Relaxed surfaces of HfSc4N4 (C2/m)

Miller indices refer to the conventional cell with roughly a = 10.6 Å, b = 3.2 Å, c = 7.8 Å, beta = 119.5°. A slab's termination, or an adsorbate's site, needn't be the most stable one. Unless it was free, the lattice is the bulk crystal's, which may come from another functional.

A (001) slab (2 Hf, 8 N and 8 Sc atoms), relaxed in RPBE:
18
Lattice="3.2328 0 0 -1.6164 5.3675 0 0 0 27.2603" pbc="T T F"
Sc -0.001 3.049 7.569
N 1.615 4.312 8.163
Sc 1.616 0.439 8.833
N -0.001 1.96 9.48
Hf 1.616 3.394 10.219
N 0 4.857 10.865
Sc -0.001 0.966 11.491
N 1.616 2.43 12.264
Sc 0 3.781 12.898
Sc 1.617 1.587 14.363
N 0 2.938 14.996
Sc 1.617 4.402 15.769
N 1.617 0.51 16.395
Hf 0.001 1.973 17.041
N 1.617 3.408 17.78
Sc 0 4.929 18.427
N 0.001 1.055 19.097
Sc 1.617 2.318 19.691

A (001) slab with H added as an adsorbate (1 H, 6 Hf, 24 N and 24 Sc atoms), relaxed in RPBE with the first 27 atoms held:
55
Lattice="-4.8492 5.3675 0 -4.8492 -5.3675 0 0 0 27.2603" pbc="T T F"
Sc -4.85 -2.318 6.319
Sc -6.466 3.049 6.319
Sc -3.233 3.049 6.319
N -6.467 -1.055 6.913
N -3.234 -1.055 6.913
N -4.85 4.312 6.913
Sc -8.082 0.439 7.583
Sc -4.85 0.439 7.583
Sc -1.617 0.439 7.583
N -4.85 -3.408 8.23
N -6.467 1.96 8.23
N -3.234 1.96 8.23
Hf -6.466 -1.973 8.969
Hf -3.234 -1.973 8.969
Hf -4.85 3.394 8.969
N -8.082 -0.51 9.615
N -4.85 -0.51 9.615
N -1.617 -0.51 9.615
Sc -4.85 -4.402 10.241
Sc -6.466 0.966 10.241
Sc -3.233 0.966 10.241
N -6.466 -2.938 11.014
N -3.233 -2.938 11.014
N -4.849 2.43 11.014
Sc -8.082 -1.587 11.648
Sc -4.85 -1.587 11.648
Sc -1.617 -1.587 11.648
Sc -8.081 1.583 13.109
Sc -4.85 1.582 13.108
Sc -1.618 1.583 13.109
N -4.85 -2.43 13.743
N -6.469 2.933 13.752
N -3.23 2.933 13.752
Sc -6.464 -0.967 14.516
Sc -3.235 -0.967 14.516
Sc -4.85 4.393 14.512
N -8.082 0.508 15.144
N -4.85 0.511 15.147
N -1.617 0.508 15.144
Hf -4.85 -3.401 15.778
Hf -6.46 1.964 15.791
Hf -3.239 1.964 15.791
N -6.466 -1.96 16.532
N -3.233 -1.96 16.532
N -4.85 3.402 16.53
Sc -4.85 -0.461 17.195
Sc -8.091 -0.439 17.17
Sc -1.609 -0.439 17.17
N -4.85 -4.31 17.831
N -6.46 1.032 17.867
N -3.24 1.031 17.867
Sc -6.452 -3.036 18.419
Sc -3.247 -3.036 18.419
Sc -4.85 2.309 18.441
H -4.85 -1.763 19.007
